Relaxed structures from a DFT study of an adlayer of tmeda on Co(0001)

They can include metastable forms and reference structures, such as a clean host or a free molecule. Learned potentials proposed many of the starting structures, and made any amorphous part.

A slab (C6Co100H16N2, net moment 165.2 μB), relaxed in rev-vdW-DF2 with the first 50 atoms held:
124
Lattice="12.3913 0 0 -6.1956 10.7311 0 0 0 27.5" pbc="T T F"
Co 0 1.431 6
Co 2.478 1.431 6
Co 4.956 1.431 6
Co 7.435 1.431 6
Co 9.913 1.431 6
Co -1.239 3.577 6
Co 1.239 3.577 6
Co 3.717 3.577 6
Co 6.196 3.577 6
Co 8.674 3.577 6
Co -2.478 5.723 6
Co 0 5.723 6
Co 2.478 5.723 6
Co 4.957 5.723 6
Co 7.435 5.723 6
Co -3.717 7.87 6
Co -1.239 7.87 6
Co 1.239 7.87 6
Co 3.717 7.87 6
Co 6.196 7.87 6
Co -4.957 10.016 6
Co -2.478 10.016 6
Co 0 10.016 6
Co 2.478 10.016 6
Co 4.957 10.016 6
Co 1.239 0.715 8.001
Co 3.717 0.715 8.001
Co 6.196 0.715 8.001
Co 8.674 0.715 8.001
Co 11.152 0.715 8.001
Co 0 2.862 8.001
Co 2.478 2.862 8.001
Co 4.957 2.862 8.001
Co 7.435 2.862 8.001
Co 9.913 2.862 8.001
Co -1.239 5.008 8.001
Co 1.239 5.008 8.001
Co 3.717 5.008 8.001
Co 6.196 5.008 8.001
Co 8.674 5.008 8.001
Co -2.478 7.154 8.001
Co 0 7.154 8.001
Co 2.478 7.154 8.001
Co 4.957 7.154 8.001
Co 7.435 7.154 8.001
Co -3.717 9.3 8.001
Co -1.239 9.3 8.001
Co 1.239 9.3 8.001
Co 3.717 9.3 8.001
Co 6.196 9.3 8.001
Co -0.005 1.434 10.042
Co 2.472 1.431 10.04
Co -1.237 3.576 10.04
Co 1.24 3.579 10.044
Co 8.675 3.584 10.03
Co -2.476 5.726 10.046
Co -0.001 5.722 10.047
Co 2.474 5.719 10.041
Co 4.951 5.728 10.032
Co 7.436 5.726 10.036
Co -3.718 7.871 10.047
Co -1.241 7.866 10.045
Co 1.239 7.866 10.034
Co 3.711 7.873 10.035
Co 6.195 7.872 10.044
Co -4.958 10.017 10.047
Co -2.481 10.016 10.04
Co -0.008 10.013 10.026
Co 4.957 10.018 10.042
Co 7.451 1.421 10.058
Co 9.891 1.421 10.074
Co 4.949 1.454 10.063
Co 3.734 3.564 10.074
Co 6.171 3.567 10.061
Co 2.477 10.043 10.069
Co 6.177 0.691 11.939
Co 7.454 2.891 11.941
Co 1.231 0.717 11.988
Co 3.695 0.702 11.971
Co 11.158 0.717 11.98
Co -0.002 2.863 11.989
Co 2.466 2.86 11.98
Co 9.926 2.881 11.972
Co -1.238 5.011 11.991
Co 1.237 5.006 11.992
Co 3.708 5.019 11.967
Co 6.2 5.04 11.952
Co 8.677 5.022 11.98
Co -0.004 7.149 11.987
Co -2.48 7.156 11.993
Co 2.476 7.151 11.977
Co 4.952 7.163 11.976
Co 7.434 7.162 11.989
Co -3.722 9.3 11.992
Co -1.25 9.293 11.98
Co 1.226 9.274 11.951
Co 3.723 9.295 11.967
Co 6.195 9.302 11.991
Co 8.653 0.73 12.172
Co 4.974 2.85 12.167
H 6.312 0.481 14.102
H 7.312 3.09 14.102
N 8.375 0.699 14.415
N 5.249 2.875 14.415
H 5.763 4.938 14.438
H 1.667 9.366 14.439
H 4.012 4.592 14.561
H 3.417 9.714 14.562
H 4.345 0.969 14.741
H 9.278 2.604 14.743
C 6.974 1.041 14.799
C 6.649 2.531 14.799
H 10.366 1.21 14.866
H 3.256 2.364 14.859
C 5.013 4.262 14.877
C 2.416 10.043 14.878
C 9.356 1.57 15.102
C 4.266 2.004 15.099
H 6.776 0.626 15.809
H 6.846 2.946 15.809
H 5.085 4.314 15.983
H 2.344 9.991 15.984
H 9.205 1.54 16.2
H 4.413 2.035 16.197

A slab (C6Co100H16N2, net moment 165.2 μB), relaxed in rev-vdW-DF2 with the first 50 atoms held:
124
Lattice="12.3913 0 0 -6.1956 10.7311 0 0 0 27.5" pbc="T T F"
Co 0 1.431 6
Co 2.478 1.431 6
Co 4.956 1.431 6
Co 7.435 1.431 6
Co 9.913 1.431 6
Co -1.239 3.577 6
Co 1.239 3.577 6
Co 3.717 3.577 6
Co 6.196 3.577 6
Co 8.674 3.577 6
Co -2.478 5.723 6
Co 0 5.723 6
Co 2.478 5.723 6
Co 4.957 5.723 6
Co 7.435 5.723 6
Co -3.717 7.87 6
Co -1.239 7.87 6
Co 1.239 7.87 6
Co 3.717 7.87 6
Co 6.196 7.87 6
Co -4.957 10.016 6
Co -2.478 10.016 6
Co 0 10.016 6
Co 2.478 10.016 6
Co 4.957 10.016 6
Co 1.239 0.715 8.001
Co 3.717 0.715 8.001
Co 6.196 0.715 8.001
Co 8.674 0.715 8.001
Co 11.152 0.715 8.001
Co 0 2.862 8.001
Co 2.478 2.862 8.001
Co 4.957 2.862 8.001
Co 7.435 2.862 8.001
Co 9.913 2.862 8.001
Co -1.239 5.008 8.001
Co 1.239 5.008 8.001
Co 3.717 5.008 8.001
Co 6.196 5.008 8.001
Co 8.674 5.008 8.001
Co -2.478 7.154 8.001
Co 0 7.154 8.001
Co 2.478 7.154 8.001
Co 4.957 7.154 8.001
Co 7.435 7.154 8.001
Co -3.717 9.3 8.001
Co -1.239 9.3 8.001
Co 1.239 9.3 8.001
Co 3.717 9.3 8.001
Co 6.196 9.3 8.001
Co -0.005 1.434 10.042
Co 2.472 1.431 10.041
Co -1.237 3.576 10.04
Co 1.24 3.579 10.044
Co 8.675 3.584 10.03
Co -2.476 5.726 10.046
Co -0.001 5.722 10.047
Co 2.474 5.719 10.041
Co 4.951 5.729 10.032
Co 7.436 5.726 10.036
Co -3.718 7.871 10.047
Co -1.241 7.867 10.045
Co 1.239 7.866 10.034
Co 3.712 7.873 10.035
Co 6.195 7.872 10.044
Co -4.958 10.017 10.047
Co -2.48 10.016 10.04
Co -0.008 10.013 10.026
Co 4.957 10.018 10.042
Co 7.451 1.421 10.058
Co 9.891 1.421 10.075
Co 4.95 1.454 10.064
Co 3.734 3.564 10.074
Co 6.171 3.567 10.061
Co 2.477 10.043 10.07
Co 6.177 0.691 11.94
Co 7.454 2.891 11.941
Co 1.232 0.717 11.988
Co 3.695 0.702 11.972
Co 11.158 0.717 11.98
Co -0.001 2.863 11.989
Co 2.466 2.86 11.98
Co 9.926 2.881 11.972
Co -1.238 5.011 11.991
Co 1.238 5.006 11.992
Co 3.709 5.019 11.968
Co 6.2 5.04 11.952
Co 8.677 5.022 11.98
Co -0.004 7.149 11.987
Co -2.48 7.156 11.993
Co 2.476 7.151 11.977
Co 4.952 7.163 11.976
Co 7.434 7.162 11.989
Co -3.722 9.3 11.992
Co -1.25 9.293 11.98
Co 1.227 9.274 11.952
Co 3.723 9.295 11.968
Co 6.195 9.302 11.991
Co 8.653 0.73 12.173
Co 4.975 2.85 12.168
H 6.31 0.485 14.102
H 7.313 3.089 14.101
N 8.374 0.701 14.419
N 5.249 2.876 14.417
H 5.766 4.939 14.442
H 1.666 9.368 14.444
H 4.014 4.595 14.561
H 3.416 9.716 14.566
H 4.349 0.97 14.746
H 9.272 2.608 14.748
C 6.973 1.043 14.801
C 6.649 2.533 14.8
H 10.365 1.216 14.869
H 3.257 2.362 14.861
C 5.013 4.263 14.879
C 2.416 10.045 14.882
C 9.353 1.573 15.106
C 4.267 2.005 15.102
H 6.772 0.627 15.81
H 6.849 2.949 15.809
H 5.084 4.316 15.985
H 2.343 9.993 15.988
H 9.203 1.543 16.204
H 4.414 2.038 16.2

A slab (C6Co100H16N2, net moment 165.2 μB), relaxed in rev-vdW-DF2 with the first 50 atoms held:
124
Lattice="12.3913 0 0 -6.1956 10.7311 0 0 0 27.5" pbc="T T F"
Co 0 1.431 6
Co 2.478 1.431 6
Co 4.956 1.431 6
Co 7.435 1.431 6
Co 9.913 1.431 6
Co -1.239 3.577 6
Co 1.239 3.577 6
Co 3.717 3.577 6
Co 6.196 3.577 6
Co 8.674 3.577 6
Co -2.478 5.723 6
Co 0 5.723 6
Co 2.478 5.723 6
Co 4.957 5.723 6
Co 7.435 5.723 6
Co -3.717 7.87 6
Co -1.239 7.87 6
Co 1.239 7.87 6
Co 3.717 7.87 6
Co 6.196 7.87 6
Co -4.957 10.016 6
Co -2.478 10.016 6
Co 0 10.016 6
Co 2.478 10.016 6
Co 4.957 10.016 6
Co 1.239 0.715 8.001
Co 3.717 0.715 8.001
Co 6.196 0.715 8.001
Co 8.674 0.715 8.001
Co 11.152 0.715 8.001
Co 0 2.862 8.001
Co 2.478 2.862 8.001
Co 4.957 2.862 8.001
Co 7.435 2.862 8.001
Co 9.913 2.862 8.001
Co -1.239 5.008 8.001
Co 1.239 5.008 8.001
Co 3.717 5.008 8.001
Co 6.196 5.008 8.001
Co 8.674 5.008 8.001
Co -2.478 7.154 8.001
Co 0 7.154 8.001
Co 2.478 7.154 8.001
Co 4.957 7.154 8.001
Co 7.435 7.154 8.001
Co -3.717 9.3 8.001
Co -1.239 9.3 8.001
Co 1.239 9.3 8.001
Co 3.717 9.3 8.001
Co 6.196 9.3 8.001
Co -0.006 1.432 10.024
Co 4.951 1.439 10.04
Co 7.431 1.433 10.045
Co 9.905 1.433 10.04
Co -1.243 3.583 10.037
Co 6.186 3.577 10.039
Co 8.669 3.579 10.043
Co -2.477 5.725 10.045
Co 0.003 5.722 10.039
Co 7.436 5.725 10.032
Co -3.712 7.869 10.041
Co -1.239 7.869 10.046
Co 1.233 7.871 10.039
Co 3.713 7.875 10.03
Co 6.2 7.87 10.024
Co -4.952 10.012 10.027
Co -2.479 10.015 10.037
Co -0.004 10.019 10.044
Co 2.473 10.02 10.044
Co 4.955 10.015 10.035
Co 2.482 1.458 10.066
Co 1.259 3.567 10.078
Co 3.685 3.597 10.139
Co 2.496 5.714 10.077
Co 4.933 5.707 10.065
Co 1.216 0.681 11.936
Co 4.97 7.193 11.936
Co 3.73 0.693 11.964
Co 6.194 0.717 11.985
Co 8.667 0.719 11.991
Co 11.137 0.71 11.964
Co -0.034 2.863 11.954
Co 4.964 2.856 11.985
Co 7.434 2.86 11.986
Co 9.9 2.864 11.983
Co -1.237 5.013 11.987
Co 1.235 5.011 11.977
Co 6.221 5.002 11.954
Co 8.681 5.011 11.982
Co -2.476 7.154 11.99
Co -0.001 7.15 11.987
Co 2.464 7.186 11.964
Co 7.444 7.161 11.963
Co -3.718 9.296 11.979
Co -1.237 9.293 11.987
Co 1.231 9.31 11.988
Co 3.713 9.312 11.979
Co 6.194 9.301 11.975
Co 2.45 2.802 12.2
Co 3.74 5.072 12.2
H 0.538 1.041 14.3
H 5.663 6.833 14.296
H 0.068 2.768 14.394
H 6.131 5.104 14.385
N 2.163 2.404 14.469
N 4.036 5.471 14.468
H 2.756 0.384 14.57
H 3.442 7.492 14.564
H 4.491 3.459 14.687
H 1.709 4.418 14.685
H 4.093 1.53 14.766
C 0.771 2.007 14.773
C 5.43 5.866 14.768
H 2.109 6.345 14.78
C 3.041 1.347 15.018
C 3.162 6.531 15.02
C 2.379 3.691 15.169
C 3.82 4.186 15.169
H 0.633 1.911 15.87
H 5.573 5.96 15.864
H 2.927 1.283 16.119
H 3.288 6.602 16.12
H 2.036 3.575 16.218
H 4.163 4.303 16.218

A slab (C12Co100H32N4, net moment 165 μB), relaxed in rev-vdW-DF2 with the first 50 atoms held:
148
Lattice="12.3913 0 0 -6.1956 10.7311 0 0 0 27.5" pbc="T T F"
Co 0 1.431 6
Co 2.478 1.431 6
Co 4.956 1.431 6
Co 7.435 1.431 6
Co 9.913 1.431 6
Co -1.239 3.577 6
Co 1.239 3.577 6
Co 3.717 3.577 6
Co 6.196 3.577 6
Co 8.674 3.577 6
Co -2.478 5.723 6
Co 0 5.723 6
Co 2.478 5.723 6
Co 4.957 5.723 6
Co 7.435 5.723 6
Co -3.717 7.87 6
Co -1.239 7.87 6
Co 1.239 7.87 6
Co 3.717 7.87 6
Co 6.196 7.87 6
Co -4.957 10.016 6
Co -2.478 10.016 6
Co 0 10.016 6
Co 2.478 10.016 6
Co 4.957 10.016 6
Co 1.239 0.715 8.001
Co 3.717 0.715 8.001
Co 6.196 0.715 8.001
Co 8.674 0.715 8.001
Co 11.152 0.715 8.001
Co 0 2.862 8.001
Co 2.478 2.862 8.001
Co 4.957 2.862 8.001
Co 7.435 2.862 8.001
Co 9.913 2.862 8.001
Co -1.239 5.008 8.001
Co 1.239 5.008 8.001
Co 3.717 5.008 8.001
Co 6.196 5.008 8.001
Co 8.674 5.008 8.001
Co -2.478 7.154 8.001
Co 0 7.154 8.001
Co 2.478 7.154 8.001
Co 4.957 7.154 8.001
Co 7.435 7.154 8.001
Co -3.717 9.3 8.001
Co -1.239 9.3 8.001
Co 1.239 9.3 8.001
Co 3.717 9.3 8.001
Co 6.196 9.3 8.001
Co -0.003 1.435 10.04
Co 7.436 1.431 10.021
Co 9.909 1.428 10.031
Co -1.239 3.577 10.038
Co 1.233 3.576 10.04
Co 3.712 3.583 10.026
Co 6.191 3.573 10.018
Co 0 5.725 10.03
Co 2.471 5.729 10.035
Co -3.715 7.875 10.022
Co -1.24 7.867 10.02
Co -4.963 10.017 10.027
Co 4.946 10.02 10.032
Co 2.491 1.421 10.069
Co 4.929 1.418 10.059
Co 8.676 3.601 10.066
Co -2.496 5.711 10.067
Co 4.953 5.743 10.06
Co 7.454 5.711 10.055
Co 1.245 7.896 10.07
Co 3.736 7.858 10.075
Co 6.176 7.858 10.058
Co -2.484 10.042 10.058
Co 0.013 10.007 10.055
Co 2.458 10 10.073
Co 6.201 0.742 11.943
Co 7.427 2.846 11.948
Co 4.954 2.885 11.946
Co 6.191 4.984 11.942
Co 7.46 7.17 11.94
Co -1.263 9.289 11.937
Co 1.216 0.719 11.972
Co 8.681 0.726 11.97
Co 11.144 0.716 11.981
Co -0.001 2.861 11.993
Co 2.462 2.879 11.963
Co 9.926 2.851 11.963
Co -1.223 5.003 11.97
Co 1.236 5.012 11.982
Co 3.7 5.006 11.967
Co -0.008 7.136 11.954
Co -2.467 7.167 11.958
Co 2.48 7.151 11.978
Co -3.739 9.297 11.958
Co 3.712 9.304 11.978
Co 6.192 9.322 11.953
Co 3.708 0.715 12.158
Co 8.682 5.012 12.164
Co 4.993 7.13 12.155
Co 1.203 9.323 12.16
H 7.493 7.299 14.125
H -1.303 9.149 14.12
H 5.875 0.993 14.2
H 6.513 4.723 14.206
N 3.818 0.78 14.456
H 2.574 2.494 14.535
H 4.324 2.833 14.458
H 8.067 2.886 14.461
H 9.817 3.228 14.533
N 8.57 4.941 14.457
H 0.224 7.305 14.495
H 5.965 9.141 14.496
N 5.459 7.09 14.565
N 0.732 9.357 14.562
H -2.911 6.843 14.738
H 1.958 7.651 14.659
H 4.232 8.796 14.655
H -3.291 9.61 14.736
H 1.811 0.273 14.812
H -1.815 5.45 14.815
C 5.199 0.44 14.884
H 7.765 0.539 14.935
C 3.563 2.167 14.892
C 8.829 3.554 14.893
H 4.625 5.176 14.941
C 7.189 5.278 14.889
C 6.87 6.767 14.878
C -0.68 9.681 14.873
C 0.959 7.968 14.982
C 5.23 8.48 14.982
C -2.814 5.81 15.099
H 3.498 6.526 15.055
H 2.692 9.916 15.062
C -3.386 10.644 15.097
C 4.522 6.213 15.284
C 1.667 10.234 15.283
H 5.366 0.843 15.906
H 7.025 4.874 15.911
H 7.128 7.205 15.867
H -0.939 9.244 15.862
H 3.6 2.236 16.001
H 8.796 3.485 16.001
H 0.867 7.867 16.086
H 5.318 8.582 16.086
H -2.915 5.783 16.204
H -3.286 10.67 16.202
H 4.682 6.264 16.382
H 1.5 10.187 16.38

A slab (C12Co100H32N4, net moment 165.1 μB), relaxed in rev-vdW-DF2 with the first 50 atoms held:
148
Lattice="12.3913 0 0 -6.1956 10.7311 0 0 0 27.5" pbc="T T F"
Co 0 1.431 6
Co 2.478 1.431 6
Co 4.956 1.431 6
Co 7.435 1.431 6
Co 9.913 1.431 6
Co -1.239 3.577 6
Co 1.239 3.577 6
Co 3.717 3.577 6
Co 6.196 3.577 6
Co 8.674 3.577 6
Co -2.478 5.723 6
Co 0 5.723 6
Co 2.478 5.723 6
Co 4.957 5.723 6
Co 7.435 5.723 6
Co -3.717 7.87 6
Co -1.239 7.87 6
Co 1.239 7.87 6
Co 3.717 7.87 6
Co 6.196 7.87 6
Co -4.957 10.016 6
Co -2.478 10.016 6
Co 0 10.016 6
Co 2.478 10.016 6
Co 4.957 10.016 6
Co 1.239 0.715 8.001
Co 3.717 0.715 8.001
Co 6.196 0.715 8.001
Co 8.674 0.715 8.001
Co 11.152 0.715 8.001
Co 0 2.862 8.001
Co 2.478 2.862 8.001
Co 4.957 2.862 8.001
Co 7.435 2.862 8.001
Co 9.913 2.862 8.001
Co -1.239 5.008 8.001
Co 1.239 5.008 8.001
Co 3.717 5.008 8.001
Co 6.196 5.008 8.001
Co 8.674 5.008 8.001
Co -2.478 7.154 8.001
Co 0 7.154 8.001
Co 2.478 7.154 8.001
Co 4.957 7.154 8.001
Co 7.435 7.154 8.001
Co -3.717 9.3 8.001
Co -1.239 9.3 8.001
Co 1.239 9.3 8.001
Co 3.717 9.3 8.001
Co 6.196 9.3 8.001
Co -0.009 1.433 10.023
Co 4.961 1.431 10.018
Co -1.239 3.581 10.032
Co 6.195 3.582 10.025
Co 8.674 3.583 10.037
Co -2.482 5.727 10.044
Co -0.003 5.72 10.038
Co 2.474 5.725 10.041
Co 4.955 5.72 10.034
Co 7.439 5.726 10.04
Co -1.24 7.866 10.039
Co 1.24 7.87 10.038
Co 3.711 7.872 10.042
Co 6.193 7.864 10.031
Co -0.002 10.016 10.03
Co 4.951 10.015 10.035
Co 7.457 1.421 10.07
Co 9.889 1.424 10.072
Co 2.476 1.452 10.054
Co 1.257 3.566 10.073
Co 3.692 3.567 10.067
Co -3.717 7.893 10.075
Co -4.936 10.003 10.059
Co -2.497 10.003 10.06
Co 2.479 10.039 10.08
Co 1.207 0.723 11.939
Co 3.741 0.718 11.935
Co 4.978 2.869 11.942
Co 6.177 9.292 11.949
Co 6.184 0.711 11.956
Co 11.156 0.718 11.96
Co -0.025 2.868 11.967
Co 7.432 2.886 11.961
Co 9.914 2.884 11.967
Co -1.239 5.013 11.99
Co 1.229 5.011 11.976
Co 3.716 5.016 11.965
Co 6.195 5.013 11.976
Co 8.674 5.018 11.992
Co -2.474 7.148 11.983
Co -0.008 7.149 11.979
Co 4.956 7.142 11.973
Co 7.429 7.145 11.97
Co 2.468 7.151 11.986
Co -1.223 9.291 11.968
Co 1.217 9.294 11.967
Co 3.719 9.287 11.994
Co 8.669 0.723 12.19
Co 2.472 2.84 12.166
Co -3.711 9.327 12.163
H 3.563 9.012 14.044
H 1.134 0.483 14.14
H 3.868 0.958 14.13
H 7.591 2.68 14.439
H 2.094 6.923 14.386
N 8.621 0.828 14.538
N 2.634 2.616 14.456
H 4.662 3.242 14.453
H 6.539 8.935 14.461
N -3.827 9.555 14.458
H 6.545 1.236 14.57
H 3.466 4.558 14.569
H 7.73 7.612 14.596
H 10.74 0.924 14.675
H 9.909 2.491 14.657
H 1.295 9.821 14.706
C 1.947 0.199 14.844
C 3.061 1.241 14.839
H 0.54 2.409 14.772
H -1.728 9.755 14.753
C 7.485 1.692 14.917
C 3.7 3.536 14.901
H 1.166 4.062 14.869
H -2.363 8.105 14.872
C -4.891 8.64 14.913
C 9.855 1.462 15.042
H 4.64 6.891 14.965
C 1.383 3.016 15.129
C -2.571 9.155 15.123
C 3.348 9.268 15.13
C 2.188 10.248 15.194
C 1.968 7.282 15.441
H 1.038 7.864 15.479
H 4.268 9.728 15.523
H 3.525 1.283 15.848
H 1.492 0.158 15.857
N 3.106 8.062 15.899
H 7.447 1.822 16.02
H 3.792 3.515 16.008
C 4.307 7.242 15.971
H -4.98 8.676 16.02
H 1.849 6.398 16.087
H 9.86 1.485 16.153
H 1.477 2.922 16.231
H -2.655 9.259 16.225
H 1.948 10.42 16.266
H 5.125 7.82 16.425
H 4.114 6.359 16.599

A slab (C12Co100H32N4, net moment 165.1 μB), relaxed in rev-vdW-DF2 with the first 50 atoms held:
148
Lattice="12.3913 0 0 -6.1956 10.7311 0 0 0 27.5" pbc="T T F"
Co 0 1.431 6
Co 2.478 1.431 6
Co 4.956 1.431 6
Co 7.435 1.431 6
Co 9.913 1.431 6
Co -1.239 3.577 6
Co 1.239 3.577 6
Co 3.717 3.577 6
Co 6.196 3.577 6
Co 8.674 3.577 6
Co -2.478 5.723 6
Co 0 5.723 6
Co 2.478 5.723 6
Co 4.957 5.723 6
Co 7.435 5.723 6
Co -3.717 7.87 6
Co -1.239 7.87 6
Co 1.239 7.87 6
Co 3.717 7.87 6
Co 6.196 7.87 6
Co -4.957 10.016 6
Co -2.478 10.016 6
Co 0 10.016 6
Co 2.478 10.016 6
Co 4.957 10.016 6
Co 1.239 0.715 8.001
Co 3.717 0.715 8.001
Co 6.196 0.715 8.001
Co 8.674 0.715 8.001
Co 11.152 0.715 8.001
Co 0 2.862 8.001
Co 2.478 2.862 8.001
Co 4.957 2.862 8.001
Co 7.435 2.862 8.001
Co 9.913 2.862 8.001
Co -1.239 5.008 8.001
Co 1.239 5.008 8.001
Co 3.717 5.008 8.001
Co 6.196 5.008 8.001
Co 8.674 5.008 8.001
Co -2.478 7.154 8.001
Co 0 7.154 8.001
Co 2.478 7.154 8.001
Co 4.957 7.154 8.001
Co 7.435 7.154 8.001
Co -3.717 9.3 8.001
Co -1.239 9.3 8.001
Co 1.239 9.3 8.001
Co 3.717 9.3 8.001
Co 6.196 9.3 8.001
Co -0.009 1.431 10.018
Co 4.961 1.435 10.022
Co -1.242 3.581 10.026
Co 6.191 3.582 10.031
Co 8.67 3.583 10.037
Co -2.486 5.727 10.04
Co -0.003 5.72 10.031
Co 2.478 5.725 10.041
Co 4.954 5.72 10.04
Co 7.435 5.727 10.044
Co -1.241 7.865 10.03
Co 1.242 7.87 10.036
Co 3.713 7.872 10.044
Co 6.192 7.865 10.039
Co 0 10.018 10.027
Co 4.952 10.013 10.037
Co 7.457 1.422 10.07
Co 9.889 1.423 10.07
Co 2.475 1.452 10.054
Co 1.26 3.566 10.067
Co 3.694 3.568 10.073
Co -3.723 7.893 10.075
Co -4.941 10.002 10.061
Co -2.502 10.005 10.058
Co 2.481 10.039 10.08
Co 1.21 0.715 11.936
Co 3.745 0.726 11.937
Co -0.031 2.867 11.945
Co -1.217 9.292 11.948
Co 6.186 0.713 11.957
Co 11.158 0.716 11.958
Co 4.972 2.87 11.963
Co 7.428 2.886 11.963
Co 9.91 2.885 11.964
Co -1.243 5.014 11.977
Co 1.231 5.016 11.963
Co 3.717 5.013 11.98
Co 6.191 5.012 11.987
Co 8.669 5.018 11.993
Co -2.476 7.144 11.97
Co -0.004 7.148 11.969
Co 4.958 7.142 11.983
Co 7.427 7.148 11.983
Co 2.47 7.151 11.986
Co 1.221 9.293 11.967
Co 3.723 9.288 11.995
Co 6.185 9.29 11.965
Co 8.671 0.724 12.188
Co 2.473 2.84 12.167
Co -3.712 9.326 12.164
H 3.637 9.04 14.022
H 3.854 0.527 14.125
H 1.108 0.908 14.131
H 7.524 2.638 14.445
H 0.23 3.144 14.436
H 2.195 6.94 14.427
H -1.47 9.001 14.442
N 8.628 0.828 14.537
N 2.283 2.608 14.456
N -3.517 9.558 14.456
H 6.538 1.152 14.569
H 1.365 4.513 14.561
H -2.619 7.643 14.587
H 10.742 1.012 14.67
H 9.845 2.542 14.653
H 1.364 9.784 14.715
C 3.057 0.216 14.836
C 1.908 1.218 14.838
H 4.379 2.483 14.792
H 6.775 9.687 14.762
C 7.458 1.645 14.919
C 1.175 3.482 14.892
H 3.689 4.111 14.877
H 4.766 6.946 14.891
H 7.467 8.059 14.875
C -2.418 8.677 14.903
C 9.835 1.511 15.039
C 3.512 3.059 15.139
C -4.753 9.115 15.128
C 3.439 9.3 15.112
C 2.248 10.24 15.194
C 2.115 7.288 15.491
H 4.354 9.792 15.475
H 1.175 7.848 15.585
H 3.523 0.192 15.844
H 1.447 1.242 15.849
C 4.477 7.296 15.91
N 3.257 8.092 15.893
H 7.415 1.769 16.022
H 1.074 3.457 15.999
H -2.318 8.716 16.008
H 2.054 6.4 16.137
H 9.842 1.536 16.15
H 3.411 2.965 16.241
H -4.667 9.22 16.23
H 5.305 7.894 16.319
H 2.015 10.402 16.269
H 4.333 6.414 16.551

A slab (C18Co100H48N6, net moment 165.1 μB), relaxed in rev-vdW-DF2 with the first 50 atoms held:
172
Lattice="12.3913 0 0 -6.1956 10.7311 0 0 0 27.5" pbc="T T F"
Co 0 1.431 6
Co 2.478 1.431 6
Co 4.956 1.431 6
Co 7.435 1.431 6
Co 9.913 1.431 6
Co -1.239 3.577 6
Co 1.239 3.577 6
Co 3.717 3.577 6
Co 6.196 3.577 6
Co 8.674 3.577 6
Co -2.478 5.723 6
Co 0 5.723 6
Co 2.478 5.723 6
Co 4.957 5.723 6
Co 7.435 5.723 6
Co -3.717 7.87 6
Co -1.239 7.87 6
Co 1.239 7.87 6
Co 3.717 7.87 6
Co 6.196 7.87 6
Co -4.957 10.016 6
Co -2.478 10.016 6
Co 0 10.016 6
Co 2.478 10.016 6
Co 4.957 10.016 6
Co 1.239 0.715 8.001
Co 3.717 0.715 8.001
Co 6.196 0.715 8.001
Co 8.674 0.715 8.001
Co 11.152 0.715 8.001
Co 0 2.862 8.001
Co 2.478 2.862 8.001
Co 4.957 2.862 8.001
Co 7.435 2.862 8.001
Co 9.913 2.862 8.001
Co -1.239 5.008 8.001
Co 1.239 5.008 8.001
Co 3.717 5.008 8.001
Co 6.196 5.008 8.001
Co 8.674 5.008 8.001
Co -2.478 7.154 8.001
Co 0 7.154 8.001
Co 2.478 7.154 8.001
Co 4.957 7.154 8.001
Co 7.435 7.154 8.001
Co -3.717 9.3 8.001
Co -1.239 9.3 8.001
Co 1.239 9.3 8.001
Co 3.717 9.3 8.001
Co 6.196 9.3 8.001
Co -0.002 1.433 10.019
Co 2.475 1.433 10.027
Co 4.958 1.43 10.029
Co -1.244 3.577 10.027
Co 3.716 3.579 10.034
Co 6.194 3.578 10.034
Co 8.669 3.581 10.038
Co -2.482 5.729 10.036
Co 4.954 5.724 10.035
Co 7.436 5.726 10.04
Co -1.239 7.864 10.034
Co 1.242 7.87 10.035
Co 3.715 7.866 10.029
Co 6.197 7.866 10.037
Co -0.003 10.018 10.029
Co 4.958 10.016 10.022
Co 7.453 1.421 10.073
Co 9.887 1.422 10.068
Co 1.237 3.603 10.073
Co 0.022 5.711 10.072
Co 2.456 5.711 10.075
Co -3.719 7.892 10.083
Co -4.934 10.001 10.068
Co -2.499 10.002 10.069
Co 2.476 10.042 10.069
Co 1.231 0.733 11.949
Co 11.16 0.715 11.946
Co 3.724 0.728 11.961
Co 6.176 0.713 11.963
Co -0.02 2.846 11.953
Co 2.486 2.848 11.96
Co 4.96 2.864 11.969
Co 7.423 2.877 11.971
Co 9.907 2.876 11.963
Co -1.255 5.007 11.962
Co 3.738 5.004 11.967
Co 6.195 5.012 11.984
Co 8.667 5.014 11.982
Co -2.467 7.146 11.982
Co 4.959 7.149 11.976
Co 7.425 7.142 11.985
Co 0.003 7.159 11.97
Co 2.486 7.162 11.973
Co -1.228 9.299 11.96
Co 1.23 9.289 11.965
Co 3.725 9.287 11.951
Co 6.184 9.29 11.951
Co 8.668 0.721 12.194
Co 1.246 5.001 12.204
Co -3.716 9.307 12.203
H -2.155 7.071 14.195
H 6.846 2.425 14.273
H -0.175 3.185 14.347
H 3.119 6.683 14.253
H 0.846 0.22 14.386
H 2.122 2.87 14.406
H 3.884 9.709 14.39
N 8.738 0.617 14.511
H 10.851 0.587 14.523
N 1.226 4.766 14.505
H 6.469 9.26 14.514
N -3.819 9.495 14.545
H 1.509 9.519 14.502
H 3.091 0.74 14.557
H 9.471 2.572 14.623
H -0.893 4.816 14.56
H 3.271 4.219 14.657
H -1.834 10.25 14.731
H 6.667 0.217 14.752
H 0.588 6.735 14.79
C 2.284 3.831 14.926
C -0.068 4.156 14.862
H 5.263 6.484 14.872
H 7.989 7.519 14.888
C -5.171 9.981 14.877
C 3.814 10.698 14.872
C -2.859 10.506 15.026
C 1.44 10.499 15.002
H 4.83 2.27 15.126
C 8.74 1.954 15.173
C 7.394 2.66 15.21
H 7.553 3.762 15.179
C -2.256 7.574 15.184
H -1.456 8.33 15.226
H 9.234 5.15 15.259
C 1.319 6.053 15.255
C 2.679 6.735 15.271
C -3.641 8.218 15.278
H 2.504 7.817 15.475
C 4.985 6.726 15.912
H 2.25 3.665 16.023
H 5.054 3.792 16.039
H -0.127 3.992 15.961
H 5.036 7.835 16.035
H -5.282 10.1 15.978
H 3.886 10.569 15.975
C 5.17 2.686 16.088
H 1.498 10.368 16.102
H -2.917 10.611 16.131
H 9.122 1.827 16.207
N 3.662 6.197 16.214
N -1.983 6.587 16.22
N 6.545 2.277 16.34
C -2.962 5.52 16.279
H 0.97 5.872 16.291
H -3.875 8.409 16.349
H 5.731 6.276 16.587
H 8.454 5.825 16.722
H 4.515 2.313 16.891
H -2.57 4.686 16.886
H -0.858 7.89 17.415
C -1.662 7.145 17.519
C 7.006 2.838 17.601
H 6.974 3.953 17.603
C 3.313 6.47 17.599
H 8.037 2.526 17.819
H 3.254 7.565 17.811
H 2.343 6.021 17.855
H -2.522 7.636 18.03
H -1.303 6.341 18.182
H 4.074 6.032 18.262
H 6.364 2.477 18.418
